Tetragonal MgAu5Al from first principles

The starting structure is a guess, made by putting other elements into another crystal's structure, and relaxing or resizing it with learned potentials.

We optimised the atoms and lattice with plane-wave r2SCAN in our DFT code, keeping the symmetry. For comparison we relaxed it with PBEsol (our DFT code) and the machine-learned potential PET-OMat-S.

Computing times, on virtual CPUs of a shared AMD EPYC server
Method | k-points | One run
r2SCAN (our DFT code) | 9×9×6 | 53 s on 1 CPU
PBEsol (our DFT code) | 9×9×6 | 33 s on 1 CPU
r2SCAN+SOC (our DFT code) | 9×9×6 | 97 s on 4 CPUs
OFR2 (VASP) | 9×9×6 | not given
HSE06 (our DFT code) | 7×7×5 | 52 s on 4 CPUs
PET-OMat-S | n/a | under 1 s on 1 CPU
One run is the wall time to compute the 7-atom cell from scratch, at fixed geometry with those k-points, plus any analysis of its bands, orbitals and charges, which differs between methods.

The resistivity is only the part that phonons cause in a perfect, ordered crystal, by the Boltzmann equation with harmonic phonons and no thermal expansion. In tests, half of 74 compounds measured 1.1 to 2 times r2SCAN's value, or 1.2 to 2.1 times PBEsol's, in part from their defects. A quarter measured more, carbides often several times as much, and a few about a third less than was computed. Spin-orbit coupling is left out, and can matter with Au: in tests with Ta, W, Re, Ir and Pt, leaving it out put the resistivity 4 to 36% low. The mean over directions is the inverse of the mean conductivity, and is near a polycrystal's value.

The crystal is tetragonal (P4/mmm). Its primitive cell in extended XYZ format, in Å:
7
Lattice="4.2243 0 0 0 4.2243 0 0 0 6.9731" pbc="T T T"
Mg 0 0 0
Al 2.112 2.112 3.487
Au 2.112 2.112 0
Au 0 2.112 1.985
Au 0 2.112 4.988
Au 2.112 0 1.985
Au 2.112 0 4.988

Property | Method and value
Formation energy (eV/atom) | r2SCAN gives −0.375, PBEsol gives −0.373, PET-OMat-S gives −0.395
Volume per atom (Å³) | r2SCAN gives 17.78, PBEsol gives 17.43, PET-OMat-S gives 18.20
Resistivity from phonons at 300 K (mean over directions), in μΩ cm | r2SCAN gives 8.48, PBEsol gives 8.06
Bulk modulus (GPa) | PBEsol gives 129, PET-OMat-S gives 108

It has no band gap in r2SCAN. It has none in HSE06 either.

At 0 K, r2SCAN finds no imaginary vibration in a supercell of 126 atoms.